Relaxed structures: I4/mmm Sr2ZnN2(001) on Fm-3m NaCl(100)

1 cell of Sr2ZnN2(001) on 1 of NaCl(100), with [100] along [011]; the film is strained by +2.2% and +2.2% in the plane and −0.7% along its normal. The learned potential PET-MAD placed the film on the substrate, for up to three pairs of terminations. DFT then relaxed up to 6 Å on each side of the interface, with the rest of the substrate held and the rest of the film rigid, and the same atoms of each slab alone.

The interface (7 Cl, 8 N, 7 Na, 8 Sr and 4 Zn atoms), relaxed in r2SCAN+rVV10:
34
Lattice="3.9255 0 0 0 3.9255 0 0 0 56" pbc="T T F"
Cl 1.966 1.96 6.75
Na 0.003 3.925 6.856
Na 1.974 1.968 9.564
Cl 0.003 3.925 9.595
Na 0 0 12.363
Cl 1.963 1.963 12.363
Cl 0 0 15.138
Na 1.963 1.963 15.138
Na 0 0 17.914
Cl 1.963 1.963 17.914
Na 1.968 1.96 20.649
Cl 0.005 3.922 20.742
Cl 1.973 1.953 23.392
Na 0.011 3.915 23.723
Sr 1.978 1.948 26.226
N 0.013 3.912 26.346
Zn 0.018 3.906 28.164
N 0.023 3.9 29.987
Sr 1.984 1.939 30.172
Sr 0.022 3.901 32.483
N 1.985 1.938 32.67
Zn 1.986 1.938 34.496
N 1.986 1.938 36.323
Sr 0.023 3.9 36.509
Sr 1.985 1.938 38.831
N 0.023 3.901 39.018
Zn 0.023 3.901 40.844
N 0.023 3.901 42.671
Sr 1.986 1.938 42.857
Sr 0.019 3.9 45.173
N 1.987 1.938 45.348
Zn 1.989 1.939 47.172
N 1.991 1.939 48.993
Sr 0.029 3.903 49.252

The strained slab of I4/mmm Sr2ZnN2(001) alone (8 N, 8 Sr and 4 Zn atoms), relaxed in r2SCAN+rVV10:
20
Lattice="3.9255 0 0 0 3.9255 0 0 0 38.4" pbc="T T F"
Sr 1.989 1.932 7.662
N 0.025 3.896 7.867
Zn 0.026 3.895 9.691
N 0.026 3.894 11.511
Sr 1.989 1.931 11.7
Sr 0.026 3.893 14.012
N 1.989 1.931 14.198
Zn 1.989 1.931 16.024
N 1.989 1.931 17.851
Sr 0.026 3.893 18.038
Sr 1.989 1.931 20.36
N 0.026 3.894 20.546
Zn 0.027 3.893 22.372
N 0.026 3.894 24.199
Sr 1.989 1.93 24.386
Sr 0.023 3.893 26.701
N 1.99 1.931 26.876
Zn 1.993 1.932 28.7
N 1.994 1.931 30.521
Sr 0.033 3.896 30.78
